Relaxed structures from a DFT study of Si on Ir's site at the 1/2⟨110⟩ 60° dislocation in Ir (Fm-3m)

They can include metastable forms and reference structures, such as a clean host or a free molecule. Learned potentials proposed many of the starting structures, and made any amorphous part.

The defect in the dipole's cell (Ir629Si), relaxed in PBEsol with the first 429 atoms held:
630
Lattice="41.2196 0 -0.6772 1.2199 26.5685 0.7014 0 0 8.1259" pbc="T T T"
Ir 34.02 0.874 -0.262
Ir 29.19 1.041 -0.292
Ir 24.336 1.26 -0.314
Ir 38.848 0.854 -0.192
Ir 35.643 3.057 -0.193
Ir 30.854 3.17 -0.224
Ir 26.027 3.374 -0.24
Ir 32.51 5.323 -0.163
Ir 27.737 5.492 -0.171
Ir 22.82 5.698 -0.175
Ir 40.429 3.069 -0.131
Ir 37.247 5.254 -0.142
Ir 34.148 7.5 -0.118
Ir 38.822 7.468 -0.115
Ir 29.502 7.641 -0.119
Ir 24.94 7.872 -0.109
Ir 20.484 8.04 -0.073
Ir 35.735 9.694 -0.085
Ir 40.367 9.702 -0.11
Ir 31.114 9.81 -0.072
Ir 26.536 10.019 -0.053
Ir 37.292 11.902 -0.063
Ir 38.824 14.131 -0.053
Ir 40.341 16.377 -0.074
Ir 41.806 18.627 -0.056
Ir 16.011 7.983 0.024
Ir 32.693 11.983 -0.032
Ir 28.119 12.183 -0.007
Ir 34.266 14.157 0.003
Ir 29.71 14.351 0.036
Ir 35.823 16.353 0.028
Ir 31.289 16.51 0.081
Ir 37.31 18.581 0.092
Ir 32.864 18.65 0.14
Ir 28.342 18.902 0.157
Ir 35.217 20.875 0.216
Ir 30.177 21.048 0.21
Ir 11.497 7.925 0.259
Ir 40.238 20.882 0.269
Ir 36.831 23.016 0.337
Ir 31.897 23.159 0.285
Ir 27.056 23.379 0.269
Ir 28.732 25.497 0.338
Ir 8.376 9.992 0.387
Ir 5.27 12.09 0.448
Ir 6.76 14.384 0.36
Ir 3.665 16.476 0.445
Ir 38.463 25.213 0.425
Ir 33.594 25.281 0.363
Ir 2.274 7.549 0.544
Ir 6.922 7.704 0.468
Ir 3.773 9.811 0.503
Ir 2.172 14.21 0.516
Ir 41.779 23.073 0.463
Ir 2.463 0.949 0.604
Ir 3.997 3.19 0.607
Ir 0.762 5.301 0.563
Ir 5.506 5.436 0.586
Ir 0.671 11.952 0.553
Ir 7.292 1.122 0.678
Ir 8.803 3.365 0.669
Ir 10.305 5.602 0.677
Ir 13.699 3.519 0.879
Ir 21.9 1.357 1.022
Ir 18.641 3.585 1.041
Ir 36.431 0.846 1.119
Ir 31.609 0.943 1.074
Ir 26.766 1.15 1.052
Ir 33.252 3.097 1.143
Ir 28.447 3.265 1.122
Ir 23.597 3.489 1.104
Ir 15.245 5.711 1.092
Ir 38.034 3.048 1.187
Ir 34.88 5.274 1.2
Ir 39.614 5.263 1.228
Ir 30.131 5.398 1.186
Ir 25.317 5.599 1.183
Ir 20.22 5.746 1.175
Ir 36.484 7.469 1.239
Ir 41.159 7.496 1.235
Ir 31.819 7.558 1.235
Ir 27.206 7.746 1.238
Ir 18.258 8.008 1.315
Ir 22.705 7.995 1.259
Ir 33.421 9.737 1.276
Ir 38.051 9.682 1.26
Ir 28.818 9.905 1.289
Ir 24.265 10.141 1.319
Ir 34.992 11.925 1.309
Ir 39.591 11.913 1.266
Ir 30.401 12.073 1.334
Ir 36.546 14.123 1.334
Ir 41.104 14.159 1.255
Ir 38.084 16.353 1.338
Ir 3.972 20.985 1.343
Ir 2.131 25.277 1.271
Ir 25.842 12.299 1.363
Ir 31.987 14.239 1.375
Ir 27.432 14.466 1.405
Ir 33.558 16.403 1.414
Ir 39.549 18.618 1.397
Ir 5.482 23.209 1.39
Ir 6.988 25.452 1.382
Ir 13.752 7.978 1.495
Ir 29.015 16.632 1.451
Ir 35.088 18.574 1.476
Ir 30.62 18.785 1.506
Ir 32.638 20.94 1.566
Ir 37.769 20.859 1.583
Ir 27.77 21.151 1.564
Ir 29.471 23.274 1.63
Ir 9.222 7.81 1.74
Ir 10.664 10.097 1.656
Ir 7.565 12.187 1.735
Ir 5.95 16.577 1.71
Ir 39.316 23.04 1.737
Ir 34.341 23.053 1.656
Ir 36.027 25.218 1.743
Ir 31.159 25.386 1.703
Ir 26.309 25.604 1.682
Ir 6.079 9.893 1.807
Ir 4.466 14.286 1.794
Ir 40.907 25.24 1.843
Ir 0.049 0.886 1.904
Ir 1.602 3.119 1.934
Ir 3.131 5.362 1.928
Ir 4.603 7.618 1.871
Ir 1.461 9.747 1.895
Ir 2.972 12.011 1.86
Ir 1.386 16.41 1.887
Ir 2.84 18.652 1.851
Ir 4.875 1.031 1.997
Ir 6.399 3.274 1.99
Ir 7.892 5.521 1.958
Ir 11.224 3.461 2.081
Ir 16.165 3.555 2.34
Ir 12.782 5.647 2.277
Ir 34.02 0.874 2.447
Ir 29.19 1.041 2.416
Ir 24.336 1.26 2.395
Ir 21.138 3.581 2.435
Ir 1.477 20.935 2.418
Ir 38.848 0.854 2.517
Ir 35.643 3.057 2.515
Ir 30.854 3.17 2.485
Ir 26.027 3.374 2.469
Ir 32.51 5.323 2.546
Ir 27.737 5.492 2.538
Ir 17.706 5.741 2.507
Ir 22.82 5.698 2.534
Ir 40.429 3.069 2.577
Ir 37.247 5.254 2.567
Ir 34.148 7.5 2.59
Ir 38.822 7.468 2.594
Ir 29.502 7.641 2.589
Ir 24.94 7.872 2.6
Ir 20.484 8.04 2.636
Ir 35.735 9.694 2.624
Ir 40.367 9.702 2.598
Ir 31.114 9.81 2.636
Ir 37.292 11.902 2.645
Ir 40.341 16.377 2.635
Ir 16.011 7.983 2.732
Ir 26.536 10.019 2.656
Ir 32.693 11.983 2.677
Ir 28.119 12.183 2.702
Ir 38.824 14.131 2.655
Ir 34.266 14.157 2.712
Ir 29.71 14.351 2.745
Ir 35.823 16.353 2.737
Ir 41.806 18.627 2.653
Ir 3.046 23.114 2.665
Ir 4.559 25.355 2.693
Ir 31.289 16.51 2.79
Ir 37.31 18.581 2.8
Ir 32.864 18.65 2.849
Ir 28.342 18.902 2.866
Ir 35.217 20.875 2.925
Ir 30.177 21.048 2.919
Ir 11.497 7.925 2.968
Ir 40.238 20.882 2.977
Ir 36.831 23.016 3.045
Ir 31.897 23.159 2.993
Ir 27.056 23.379 2.977
Ir 28.732 25.497 3.046
Ir 8.376 9.992 3.096
Ir 6.76 14.384 3.069
Ir 5.106 18.754 3.079
Ir 38.463 25.213 3.134
Ir 33.594 25.281 3.072
Ir 6.922 7.704 3.177
Ir 3.773 9.811 3.212
Ir 5.27 12.09 3.156
Ir 2.172 14.21 3.225
Ir 3.665 16.476 3.154
Ir 41.779 23.073 3.171
Ir 2.463 0.949 3.312
Ir 3.997 3.19 3.316
Ir 0.762 5.301 3.272
Ir 5.506 5.436 3.295
Ir 2.274 7.549 3.253
Ir 0.671 11.952 3.262
Ir 7.292 1.122 3.386
Ir 8.803 3.365 3.377
Ir 10.305 5.602 3.386
Ir 13.699 3.519 3.587
Ir 21.9 1.357 3.731
Ir 18.641 3.585 3.749
Ir 36.431 0.846 3.828
Ir 31.609 0.943 3.783
Ir 26.766 1.15 3.761
Ir 28.447 3.265 3.831
Ir 23.597 3.489 3.813
Ir 15.245 5.711 3.801
Ir 38.034 3.048 3.895
Ir 33.252 3.097 3.852
Ir 34.88 5.274 3.908
Ir 39.614 5.263 3.937
Ir 30.131 5.398 3.894
Ir 25.317 5.599 3.892
Ir 20.22 5.746 3.883
Ir 36.484 7.469 3.947
Ir 41.159 7.496 3.944
Ir 31.819 7.558 3.943
Ir 27.206 7.746 3.947
Ir 18.258 8.008 4.023
Ir 22.705 7.995 3.968
Ir 33.421 9.737 3.985
Ir 38.051 9.682 3.968
Ir 28.818 9.905 3.998
Ir 24.265 10.141 4.028
Ir 34.992 11.925 4.018
Ir 39.591 11.913 3.974
Ir 30.401 12.073 4.043
Ir 36.546 14.123 4.043
Ir 41.104 14.159 3.963
Ir 38.084 16.353 4.047
Ir 2.131 25.277 3.98
Ir 25.842 12.299 4.071
Ir 31.987 14.239 4.084
Ir 27.432 14.466 4.114
Ir 33.558 16.403 4.122
Ir 39.549 18.618 4.106
Ir 3.972 20.985 4.051
Ir 5.482 23.209 4.098
Ir 6.988 25.452 4.091
Ir 13.752 7.978 4.203
Ir 29.015 16.632 4.16
Ir 35.088 18.574 4.184
Ir 30.62 18.785 4.215
Ir 32.638 20.94 4.275
Ir 37.769 20.859 4.292
Ir 27.77 21.151 4.273
Ir 29.471 23.274 4.339
Ir 9.222 7.81 4.449
Ir 10.664 10.097 4.365
Ir 7.565 12.187 4.444
Ir 5.95 16.577 4.419
Ir 39.316 23.04 4.446
Ir 34.341 23.053 4.365
Ir 31.159 25.386 4.411
Ir 26.309 25.604 4.39
Ir 6.079 9.893 4.516
Ir 4.466 14.286 4.503
Ir 36.027 25.218 4.452
Ir 0.049 0.886 4.613
Ir 1.602 3.119 4.642
Ir 3.131 5.362 4.637
Ir 4.603 7.618 4.579
Ir 1.461 9.747 4.604
Ir 2.972 12.011 4.569
Ir 1.386 16.41 4.595
Ir 2.84 18.652 4.56
Ir 40.907 25.24 4.552
Ir 4.875 1.031 4.705
Ir 6.399 3.274 4.699
Ir 7.892 5.521 4.667
Ir 11.224 3.461 4.79
Ir 16.165 3.555 5.048
Ir 12.782 5.647 4.985
Ir 29.19 1.041 5.125
Ir 24.336 1.26 5.103
Ir 21.138 3.581 5.144
Ir 1.477 20.935 5.127
Ir 34.02 0.874 5.156
Ir 38.848 0.854 5.226
Ir 35.643 3.057 5.224
Ir 30.854 3.17 5.194
Ir 26.027 3.374 5.178
Ir 27.737 5.492 5.246
Ir 17.706 5.741 5.216
Ir 22.82 5.698 5.243
Ir 40.429 3.069 5.286
Ir 32.51 5.323 5.254
Ir 37.247 5.254 5.275
Ir 34.148 7.5 5.299
Ir 38.822 7.468 5.302
Ir 29.502 7.641 5.298
Ir 24.94 7.872 5.308
Ir 20.484 8.04 5.344
Ir 35.735 9.694 5.333
Ir 40.367 9.702 5.307
Ir 31.114 9.81 5.345
Ir 40.341 16.377 5.343
Ir 16.011 7.983 5.441
Ir 26.536 10.019 5.365
Ir 37.292 11.902 5.354
Ir 32.693 11.983 5.385
Ir 28.119 12.183 5.411
Ir 38.824 14.131 5.364
Ir 34.266 14.157 5.42
Ir 35.823 16.353 5.446
Ir 41.806 18.627 5.361
Ir 3.046 23.114 5.374
Ir 4.559 25.355 5.402
Ir 29.71 14.351 5.454
Ir 31.289 16.51 5.499
Ir 37.31 18.581 5.509
Ir 32.864 18.65 5.557
Ir 28.342 18.902 5.574
Ir 35.217 20.875 5.634
Ir 30.177 21.048 5.628
Ir 11.497 7.925 5.676
Ir 40.238 20.882 5.686
Ir 31.897 23.159 5.702
Ir 27.056 23.379 5.686
Ir 8.376 9.992 5.804
Ir 6.76 14.384 5.778
Ir 5.106 18.754 5.788
Ir 36.831 23.016 5.754
Ir 38.463 25.213 5.842
Ir 33.594 25.281 5.78
Ir 28.732 25.497 5.755
Ir 6.922 7.704 5.885
Ir 3.773 9.811 5.921
Ir 5.27 12.09 5.865
Ir 2.172 14.21 5.933
Ir 3.665 16.476 5.862
Ir 41.779 23.073 5.88
Ir 2.463 0.949 6.021
Ir 3.997 3.19 6.024
Ir 0.762 5.301 5.981
Ir 5.506 5.436 6.003
Ir 2.274 7.549 5.961
Ir 0.671 11.952 5.971
Ir 7.292 1.122 6.095
Ir 8.803 3.365 6.086
Ir 10.305 5.602 6.094
Ir 13.699 3.519 6.296
Ir 21.9 1.357 6.439
Ir 36.431 0.846 6.537
Ir 31.609 0.943 6.492
Ir 26.766 1.15 6.47
Ir 28.447 3.265 6.539
Ir 23.597 3.489 6.521
Ir 18.641 3.585 6.458
Ir 15.245 5.711 6.509
Ir 38.034 3.048 6.604
Ir 33.252 3.097 6.561
Ir 34.88 5.274 6.617
Ir 39.614 5.263 6.645
Ir 30.131 5.398 6.603
Ir 25.317 5.599 6.6
Ir 20.22 5.746 6.592
Ir 36.484 7.469 6.656
Ir 41.159 7.496 6.652
Ir 31.819 7.558 6.652
Ir 27.206 7.746 6.655
Ir 18.258 8.008 6.732
Ir 22.705 7.995 6.677
Ir 33.421 9.737 6.694
Ir 38.051 9.682 6.677
Ir 28.818 9.905 6.707
Ir 24.265 10.141 6.737
Ir 34.992 11.925 6.726
Ir 39.591 11.913 6.683
Ir 41.104 14.159 6.672
Ir 2.131 25.277 6.689
Ir 30.401 12.073 6.752
Ir 25.842 12.299 6.78
Ir 36.546 14.123 6.752
Ir 31.987 14.239 6.792
Ir 27.432 14.466 6.823
Ir 33.558 16.403 6.831
Ir 38.084 16.353 6.755
Ir 39.549 18.618 6.814
Ir 3.972 20.985 6.76
Ir 5.482 23.209 6.807
Ir 6.988 25.452 6.799
Ir 13.752 7.978 6.912
Ir 29.015 16.632 6.869
Ir 35.088 18.574 6.893
Ir 30.62 18.785 6.923
Ir 32.638 20.94 6.983
Ir 37.769 20.859 7.001
Ir 27.77 21.151 6.981
Ir 29.471 23.274 7.048
Ir 10.664 10.097 7.074
Ir 5.95 16.577 7.128
Ir 34.341 23.053 7.074
Ir 31.159 25.386 7.12
Ir 26.309 25.604 7.099
Ir 9.222 7.81 7.158
Ir 6.079 9.893 7.224
Ir 7.565 12.187 7.153
Ir 4.466 14.286 7.211
Ir 39.316 23.04 7.155
Ir 36.027 25.218 7.16
Ir 0.049 0.886 7.322
Ir 3.131 5.362 7.346
Ir 4.603 7.618 7.288
Ir 1.461 9.747 7.313
Ir 2.972 12.011 7.277
Ir 1.386 16.41 7.304
Ir 2.84 18.652 7.269
Ir 40.907 25.24 7.261
Ir 4.875 1.031 7.414
Ir 1.602 3.119 7.351
Ir 6.399 3.274 7.407
Ir 7.892 5.521 7.376
Ir 11.224 3.461 7.498
Ir 12.782 5.647 7.694
Ir 16.165 3.555 7.757
Ir 1.477 20.935 7.836
Ir 21.138 3.581 7.852
Ir 17.706 5.741 7.925
Ir 3.046 23.114 8.083
Ir 4.559 25.355 8.11
Ir 5.106 18.754 8.497
Ir 21.997 10.23 -0.011
Ir 23.564 12.403 0.024
Ir 17.474 10.245 0.074
Ir 19.001 12.499 0.07
Ir 25.146 14.57 0.064
Ir 15.955 14.687 0.138
Ir 20.553 14.698 0.09
Ir 26.727 16.74 0.107
Ir 22.117 16.888 0.119
Ir 12.946 10.178 0.213
Ir 14.444 12.434 0.158
Ir 11.353 14.571 0.23
Ir 23.7 19.075 0.159
Ir 25.382 21.241 0.206
Ir 9.859 12.287 0.304
Ir 23.892 25.695 0.314
Ir 12.147 1.302 0.774
Ir 17.028 1.386 0.948
Ir 19.732 10.263 1.377
Ir 21.284 12.47 1.397
Ir 22.85 14.65 1.431
Ir 15.215 10.219 1.491
Ir 16.724 12.466 1.462
Ir 13.654 14.64 1.535
Ir 18.252 14.701 1.463
Ir 24.427 16.827 1.468
Ir 15.175 16.899 1.514
Ir 19.799 16.925 1.478
Ir 12.037 19.035 1.537
Ir 26.034 19.001 1.511
Ir 16.708 19.131 1.542
Ir 21.385 19.123 1.511
Ir 8.788 21.142 1.481
Ir 13.543 21.282 1.503
Ir 18.267 21.346 1.532
Ir 10.292 23.387 1.457
Ir 15.079 23.526 1.515
Ir 11.82 25.629 1.455
Ir 12.153 12.372 1.579
Ir 9.054 14.484 1.645
Ir 10.546 16.767 1.585
Ir 7.401 18.868 1.624
Ir 23.007 21.308 1.555
Ir 24.652 23.468 1.614
Ir 19.865 23.555 1.581
Ir 16.654 25.744 1.566
Ir 21.483 25.749 1.647
Ir 9.72 1.217 2.072
Ir 14.584 1.353 2.225
Ir 19.469 1.397 2.348
Ir 21.996 10.231 2.698
Ir 23.564 12.404 2.733
Ir 17.474 10.245 2.783
Ir 19.005 12.483 2.779
Ir 25.146 14.571 2.772
Ir 15.954 14.684 2.848
Ir 20.548 14.699 2.799
Ir 26.726 16.741 2.816
Ir 22.114 16.893 2.828
Ir 6.397 21.054 2.807
Ir 11.17 21.218 2.849
Ir 7.888 23.301 2.78
Ir 12.692 23.462 2.838
Ir 9.408 25.544 2.773
Ir 12.945 10.178 2.922
Ir 14.445 12.43 2.866
Ir 11.35 14.571 2.938
Ir 12.858 16.841 2.898
Ir 17.484 16.929 2.855
Ir 9.71 18.96 2.923
Ir 14.388 19.093 2.886
Ir 19.03 19.142 2.876
Ir 23.716 19.075 2.868
Ir 25.382 21.241 2.915
Ir 15.911 21.32 2.885
Ir 20.636 21.342 2.901
Ir 17.473 23.553 2.906
Ir 14.233 25.702 2.858
Ir 9.859 12.287 3.014
Ir 8.244 16.679 2.994
Ir 22.259 23.529 2.952
Ir 23.892 25.695 3.022
Ir 19.069 25.763 2.969
Ir 12.147 1.303 3.485
Ir 17.029 1.386 3.657
Ir 19.733 10.259 4.088
Ir 21.284 12.471 4.106
Ir 22.85 14.651 4.139
Ir 15.216 10.219 4.199
Ir 16.726 12.47 4.17
Ir 13.649 14.631 4.242
Ir 18.249 14.706 4.174
Ir 24.426 16.828 4.177
Ir 15.177 16.899 4.221
Ir 19.798 16.924 4.19
Ir 12.04 19.033 4.244
Ir 26.036 19.001 4.222
Si 16.709 19.142 4.219
Ir 21.381 19.124 4.22
Ir 8.79 21.141 4.19
Ir 13.542 21.282 4.214
Ir 18.262 21.343 4.239
Ir 10.292 23.387 4.165
Ir 15.084 23.523 4.223
Ir 11.821 25.628 4.164
Ir 12.157 12.379 4.287
Ir 10.548 16.77 4.292
Ir 7.399 18.868 4.335
Ir 23.004 21.306 4.263
Ir 24.652 23.468 4.322
Ir 19.871 23.562 4.289
Ir 16.652 25.741 4.274
Ir 9.054 14.484 4.354
Ir 21.477 25.743 4.355
Ir 9.72 1.217 4.781
Ir 14.584 1.353 4.933
Ir 19.469 1.398 5.056
Ir 21.996 10.231 5.407
Ir 23.564 12.404 5.442
Ir 17.474 10.245 5.492
Ir 19.005 12.483 5.485
Ir 25.146 14.571 5.481
Ir 20.548 14.698 5.508
Ir 26.727 16.741 5.525
Ir 17.481 16.938 5.541
Ir 22.114 16.893 5.537
Ir 6.396 21.055 5.516
Ir 7.888 23.301 5.489
Ir 12.692 23.462 5.547
Ir 9.408 25.544 5.482
Ir 12.945 10.178 5.63
Ir 14.445 12.43 5.577
Ir 11.35 14.57 5.649
Ir 15.954 14.685 5.554
Ir 12.857 16.841 5.603
Ir 9.71 18.96 5.631
Ir 14.384 19.094 5.569
Ir 19.032 19.143 5.561
Ir 23.716 19.074 5.575
Ir 11.171 21.218 5.558
Ir 25.382 21.241 5.624
Ir 15.907 21.325 5.572
Ir 20.637 21.342 5.606
Ir 17.473 23.553 5.611
Ir 14.233 25.701 5.566
Ir 9.859 12.287 5.721
Ir 8.244 16.679 5.702
Ir 22.26 23.53 5.664
Ir 23.893 25.695 5.731
Ir 19.069 25.763 5.68
Ir 12.149 1.301 6.196
Ir 17.028 1.386 6.366
Ir 19.732 10.262 6.799
Ir 21.284 12.47 6.815
Ir 22.85 14.651 6.846
Ir 15.215 10.219 6.908
Ir 16.725 12.465 6.878
Ir 13.654 14.639 6.948
Ir 18.251 14.703 6.881
Ir 24.427 16.827 6.885
Ir 15.176 16.899 6.927
Ir 19.797 16.926 6.901
Ir 26.033 19.001 6.933
Ir 16.707 19.132 6.897
Ir 21.384 19.123 6.928
Ir 8.788 21.143 6.898
Ir 13.542 21.282 6.927
Ir 18.267 21.347 6.947
Ir 10.292 23.387 6.873
Ir 15.079 23.526 6.932
Ir 11.82 25.629 6.872
Ir 12.153 12.372 6.997
Ir 10.546 16.767 7.001
Ir 7.402 18.868 7.046
Ir 12.035 19.035 6.954
Ir 23.008 21.308 6.971
Ir 24.652 23.468 7.03
Ir 19.865 23.554 6.994
Ir 16.654 25.744 6.982
Ir 9.054 14.484 7.062
Ir 21.483 25.749 7.065
Ir 9.719 1.217 7.489
Ir 14.582 1.353 7.642
Ir 19.469 1.397 7.765
Ir 6.396 21.055 8.224
Ir 7.888 23.301 8.198
Ir 9.407 25.544 8.19
Ir 12.861 16.844 8.313
Ir 17.488 16.927 8.264
Ir 9.726 18.96 8.34
Ir 14.376 19.098 8.289
Ir 19.04 19.138 8.281
Ir 11.167 21.223 8.266
Ir 15.902 21.328 8.289
Ir 20.634 21.34 8.316
Ir 12.685 23.463 8.255
Ir 17.471 23.549 8.322
Ir 14.241 25.687 8.277
Ir 8.244 16.68 8.411
Ir 22.256 23.529 8.371
Ir 19.069 25.76 8.387

The defect in the perfect supercell (Ir242Si), relaxed in PBEsol with the first 39 atoms held:
243
Lattice="21.1117 0 1.3543 11.7287 19.9043 1.3543 0 0 8.1259" pbc="T T T"
Ir 7.037 6.635 1.354
Ir 8.601 8.846 1.354
Ir 7.819 4.423 2.709
Ir 9.383 6.635 2.709
Ir 6.255 8.846 2.709
Ir 10.947 8.846 2.709
Ir 17.202 11.058 2.709
Ir 21.894 11.058 2.709
Ir 18.766 13.27 2.709
Ir 20.33 15.481 2.709
Ir 7.037 6.635 4.063
Ir 8.601 8.846 4.063
Ir 19.548 11.058 4.063
Ir 24.239 11.058 4.063
Ir 21.112 13.27 4.063
Ir 7.819 4.423 5.417
Ir 9.383 6.635 5.417
Ir 6.255 8.846 5.417
Ir 10.947 8.846 5.417
Ir 17.202 11.058 5.417
Ir 21.894 11.058 5.417
Ir 18.766 13.27 5.417
Ir 20.33 15.481 5.417
Ir 7.037 6.635 6.772
Ir 8.601 8.846 6.772
Ir 19.548 11.058 6.772
Ir 24.239 11.058 6.772
Ir 21.112 13.27 6.772
Ir 7.819 4.423 8.126
Ir 9.383 6.635 8.126
Ir 6.255 8.846 8.126
Ir 10.947 8.846 8.126
Ir 17.202 11.058 8.126
Ir 21.894 11.058 8.126
Ir 18.766 13.27 8.126
Ir 20.33 15.481 8.126
Ir 19.548 11.058 9.48
Ir 24.239 11.058 9.48
Ir 21.112 13.27 9.48
Ir 16.427 0.001 1.344
Ir 17.985 2.2 1.344
Ir 2.349 0 1.355
Ir 7.035 0 1.356
Ir 11.726 -0.001 1.354
Ir 3.91 2.213 1.353
Ir 8.601 2.211 1.354
Ir 13.295 2.21 1.354
Ir 5.474 4.424 1.354
Ir 10.165 4.423 1.355
Ir 14.859 4.421 1.355
Ir 11.729 6.634 1.355
Ir 16.42 6.636 1.353
Ir 13.293 8.846 1.354
Ir 10.164 11.057 1.355
Ir 14.855 11.059 1.354
Ir 11.729 13.268 1.354
Ir 13.29 15.483 1.354
Ir 4.677 0 2.709
Ir 9.385 -0.001 2.711
Ir 14.071 0 2.709
Ir 18.768 0 2.669
Ir 1.559 2.207 2.708
Ir 6.255 2.212 2.708
Ir 10.945 2.212 2.709
Ir 15.642 2.208 2.712
Ir 20.324 2.203 2.705
Ir 3.126 4.422 2.708
Ir 12.511 4.423 2.708
Ir 17.2 4.426 2.709
Ir 21.891 4.42 2.706
Ir 4.691 6.634 2.708
Ir 14.074 6.635 2.709
Ir 18.767 6.635 2.707
Ir 23.457 6.634 2.709
Ir 15.639 8.844 2.71
Ir 20.33 8.847 2.709
Ir 25.021 8.846 2.709
Ir 7.818 11.057 2.709
Ir 12.51 11.061 2.711
Ir 26.584 11.058 2.708
Ir 9.381 13.268 2.708
Ir 14.075 13.269 2.709
Ir 23.457 13.269 2.709
Ir 28.15 13.268 2.71
Ir 10.948 15.478 2.709
Ir 15.638 15.482 2.708
Ir 25.02 15.481 2.71
Ir 29.714 15.483 2.708
Ir 12.506 17.695 2.712
Ir 17.203 17.693 2.71
Ir 21.894 17.692 2.71
Ir 26.587 17.695 2.707
Ir 31.274 17.702 2.699
Ir 2.349 -0.001 4.063
Ir 7.036 0 4.061
Ir 11.743 0 4.063
Ir 16.426 0.003 4.062
Ir 3.91 2.213 4.063
Ir 8.601 2.212 4.063
Ir 13.292 2.215 4.062
Ir 17.982 2.204 4.064
Ir 5.474 4.423 4.063
Ir 10.165 4.424 4.063
Ir 14.853 4.422 4.063
Ir 19.545 4.417 4.062
Ir 11.729 6.636 4.063
Ir 16.425 6.621 4.063
Ir 21.111 6.633 4.063
Ir 13.291 8.848 4.063
Ir 17.984 8.846 4.063
Ir 22.676 8.847 4.063
Ir 10.165 11.058 4.063
Ir 14.858 11.056 4.063
Ir 11.724 13.284 4.063
Ir 16.421 13.269 4.063
Ir 25.803 13.269 4.064
Ir 13.296 15.482 4.063
Ir 17.984 15.481 4.063
Ir 22.676 15.481 4.063
Ir 27.369 15.484 4.061
Ir 14.857 17.689 4.064
Ir 19.549 17.692 4.064
Ir 24.239 17.691 4.063
Ir 28.936 17.701 4.062
Ir 4.694 0.001 5.418
Ir 9.386 0 5.416
Ir 14.071 0 5.417
Ir 1.562 2.209 5.419
Ir 6.255 2.212 5.417
Ir 10.946 2.211 5.417
Ir 15.643 2.209 5.414
Ir 20.324 2.203 5.418
Ir 3.129 4.423 5.416
Ir 12.511 4.422 5.418
Ir 17.201 4.426 5.417
Ir 21.891 4.42 5.42
Ir 4.691 6.635 5.417
Ir 14.074 6.635 5.417
Ir 18.768 6.636 5.418
Ir 23.457 6.634 5.416
Ir 15.639 8.843 5.415
Ir 20.33 8.847 5.417
Ir 25.021 8.846 5.417
Ir 7.819 11.057 5.418
Ir 12.509 11.06 5.416
Ir 26.584 11.057 5.418
Ir 9.382 13.269 5.419
Ir 14.075 13.269 5.417
Ir 23.458 13.27 5.418
Ir 28.15 13.271 5.418
Ir 10.949 15.478 5.417
Ir 15.638 15.481 5.418
Ir 25.023 15.482 5.418
Ir 29.716 15.486 5.418
Ir 12.507 17.696 5.415
Ir 17.203 17.692 5.417
Ir 21.894 17.692 5.418
Ir 26.59 17.697 5.418
Ir 31.278 17.7 5.417
Ir 32.834 19.901 5.419
Ir 18.764 -0.001 5.458
Ir 2.346 0.001 6.772
Ir 7.036 0 6.772
Ir 11.727 -0.001 6.772
Ir 16.429 0 6.781
Ir 21.105 -0.001 6.782
Ir 3.907 2.211 6.771
Ir 8.601 2.21 6.771
Ir 13.296 2.209 6.771
Ir 17.987 2.203 6.781
Ir 5.473 4.424 6.771
Ir 10.164 4.423 6.771
Ir 14.859 4.421 6.772
Ir 19.547 4.42 6.773
Ir 11.729 6.634 6.771
Ir 16.42 6.636 6.772
Ir 21.11 6.635 6.77
Ir 13.293 8.845 6.772
Ir 17.984 8.847 6.772
Ir 22.676 8.846 6.772
Ir 10.164 11.057 6.772
Ir 14.856 11.059 6.772
Ir 11.729 13.268 6.773
Ir 16.42 13.27 6.771
Ir 25.803 13.269 6.772
Ir 13.29 15.483 6.771
Ir 17.983 15.482 6.772
Ir 22.676 15.48 6.772
Ir 27.37 15.484 6.774
Ir 14.853 17.694 6.772
Ir 19.548 17.693 6.772
Ir 24.239 17.691 6.773
Ir 28.937 17.701 6.775
Ir 4.693 0 8.125
Ir 9.384 0 8.126
Ir 14.073 -0.002 8.126
Si 18.766 0 8.126
Ir 1.562 2.21 8.123
Ir 6.256 2.212 8.125
Ir 10.948 2.212 8.126
Ir 15.642 2.21 8.125
Ir 20.318 2.195 8.124
Ir 3.129 4.423 8.127
Ir 12.511 4.423 8.125
Ir 17.204 4.423 8.126
Ir 21.896 4.426 8.126
Ir 4.691 6.635 8.126
Ir 14.075 6.634 8.126
Ir 18.766 6.633 8.126
Ir 23.453 6.628 8.125
Ir 15.639 8.846 8.126
Ir 20.33 8.846 8.126
Ir 25.019 8.844 8.126
Ir 7.819 11.058 8.126
Ir 12.51 11.058 8.126
Ir 26.586 11.059 8.126
Ir 9.383 13.272 8.127
Ir 14.074 13.271 8.126
Ir 23.458 13.268 8.127
Ir 28.15 13.268 8.125
Ir 10.945 15.481 8.126
Ir 15.638 15.481 8.127
Ir 25.02 15.481 8.125
Ir 29.714 15.483 8.128
Ir 12.507 17.695 8.127
Ir 17.201 17.693 8.126
Ir 21.893 17.692 8.127
Ir 26.587 17.694 8.129
Ir 31.275 17.704 8.136
Ir 21.102 -0.001 9.471
Ir 19.546 4.42 9.478
Ir 21.11 6.635 9.481
Ir 17.985 8.847 9.48
Ir 22.674 8.845 9.48
Ir 16.42 13.27 9.481
Ir 25.808 13.276 9.481
Ir 17.985 15.482 9.481
Ir 22.676 15.48 9.481
Ir 27.365 15.478 9.481
Ir 14.853 17.695 9.482
Ir 19.547 17.694 9.481
Ir 24.242 17.692 9.481
Ir 28.942 17.71 9.482
